Relaxed structures from a DFT study of the aqueous equilibrium [Ni(H2O)6]²⁺ + C6H5O7³⁻ ⇌ [Ni(C6H5O7)(H2O)3]⁻ + 3 H2O; ligand, in any protonation state: citrate

They can include metastable forms and fragments. Learned potentials proposed many of the starting structures.

A dissolved species (12 H, 1 Ni and 6 O atoms, charge +2, triplet), relaxed in B3LYP-D4 in a continuum of water:
19
pbc="F F F"
Ni 0.06 0.02 -0.038
O 1.711 0.863 -0.987
O 1.358 -0.838 1.346
O -0.049 1.713 1.173
O -1.586 -0.822 0.922
O -1.161 0.907 -1.474
O 0.171 -1.671 -1.251
H 2.538 0.372 -0.849
H 0.329 2.512 0.77
H -0.215 -2.469 -0.854
H -2.427 -0.372 0.732
H 1.303 -0.441 2.231
H -1.757 1.592 -1.129
H -0.949 1.96 1.444
H 1.233 -1.792 1.483
H 1.073 -1.921 -1.51
H 1.617 0.948 -1.95
H -1.517 -0.841 1.89
H -1.733 0.281 -1.949

A dissolved species (12 H, 1 Ni and 6 O atoms, charge +2, triplet), relaxed in B3LYP-D4 in a continuum of water:
19
pbc="F F F"
Ni 0.028 0.07 -0.004
O 1.058 1.879 -0.058
O -0.999 -1.743 0.044
O -1.703 1.017 0.663
O 1.761 -0.876 -0.668
O 0.613 -0.14 1.985
O -0.525 0.369 -1.99
H 0.739 2.501 -0.733
H 1.042 2.372 0.779
H -0.909 -2.276 -0.764
H -0.733 -2.329 0.771
H -2.521 0.547 0.432
H -1.825 1.923 0.334
H 2.58 -0.422 -0.409
H 1.866 -1.793 -0.367
H -0.126 -0.232 2.609
H 1.196 -0.897 2.16
H -0.067 -0.218 -2.614
H -1.473 0.248 -2.169

A dissolved species (12 H, 1 Ni and 6 O atoms, charge +2, triplet), relaxed in B3LYP-D4 in a continuum of water:
19
pbc="F F F"
Ni -0.001 0.128 0.034
O -1.6 -1.17 0.346
O -1.293 1.614 -0.647
O 1.582 1.463 -0.194
O 0.219 -0.531 -1.929
O -0.271 0.854 1.969
O 1.357 -1.294 0.723
H -1.766 1.388 -1.464
H 0.545 1.169 2.392
H -1.363 -2.112 0.312
H 2.44 1.038 -0.356
H 1.131 -0.496 -2.262
H 1.166 -1.629 1.616
H -1.982 1.86 -0.007
H 1.467 2.101 -0.918
H -2.332 -1.064 -0.284
H -0.077 -1.444 -2.08
H 1.43 -2.083 0.162
H -0.652 0.208 2.587

A dissolved species (12 H, 1 Ni and 6 O atoms, charge +2, triplet), relaxed in B3LYP-D4 in a continuum of water:
19
pbc="F F F"
Ni 0.002 -0.002 0.001
O -1.536 -1.374 0.316
O -1.271 1.487 -0.716
O 1.598 1.328 -0.175
O 0.176 -0.706 -1.954
O -0.323 0.711 1.934
O 1.372 -1.455 0.599
H -1.919 1.183 -1.373
H 0.429 1.214 2.288
H -1.875 -1.762 -0.508
H 2.383 0.959 -0.612
H 0.239 -0.009 -2.628
H 2.047 -1.138 1.223
H -1.794 1.91 -0.016
H 1.372 2.126 -0.681
H -2.315 -1.008 0.767
H 0.958 -1.266 -2.092
H 0.957 -2.218 1.035
H -0.503 0.02 2.593

A dissolved species with 12 outer waters (36 H, 1 Ni and 18 O atoms, charge +2, triplet), relaxed in B3LYP-D4 in a continuum of water:
55
pbc="F F F"
Ni -0.224 0.123 -0.325
O -1.794 -1.139 0.257
O -1.55 1.611 -0.965
O 1.367 1.398 -0.846
O -0.189 -0.75 -2.252
O -0.374 0.951 1.619
O 1.162 -1.302 0.379
H -1.6 1.641 -1.946
H 0.241 1.72 1.697
H -1.89 -1.897 -0.363
H 2.206 0.895 -0.961
H 0.705 -1.083 -2.522
H 1.147 -1.37 1.364
H -2.461 1.402 -0.65
H 1.241 1.937 -1.677
H -2.649 -0.65 0.24
H -0.759 -1.555 -2.241
H 1.063 -2.211 0.006
H -0.016 0.292 2.262
O 3.418 -0.41 -0.864
H 4.29 -0.372 -0.444
H 2.805 -0.834 -0.219
O 1.04 2.825 -3.092
H 0.218 2.415 -3.449
H 0.805 3.746 -2.901
O -2.91 1.699 2.589
H -3.107 1.139 3.374
H -1.995 1.46 2.32
O 1.079 -0.867 3.039
H 1.844 -0.258 3.217
H 0.934 -1.388 3.842
O -1.535 -3.062 -1.673
H -0.68 -3.513 -1.479
H -2.085 -3.687 -2.167
O 1.047 -3.63 -1.061
H 1.565 -3.207 -1.785
H 1.523 -4.439 -0.819
O -1.177 1.342 -3.686
H -1.767 1.196 -4.44
H -0.851 0.458 -3.395
O 3.004 1.026 3.239
H 3.864 0.781 2.865
H 2.629 1.688 2.612
O 1.682 2.733 1.504
H 1.69 2.431 0.564
H 1.688 3.702 1.489
O 2.222 -1.869 -2.824
H 2.864 -1.366 -2.27
H 2.6 -1.922 -3.715
O -3.808 0.706 0.273
H -3.656 1.095 1.177
H -4.759 0.747 0.096
O -3.575 0.154 4.813
H -3.563 -0.8 4.634
H -2.969 0.266 5.562
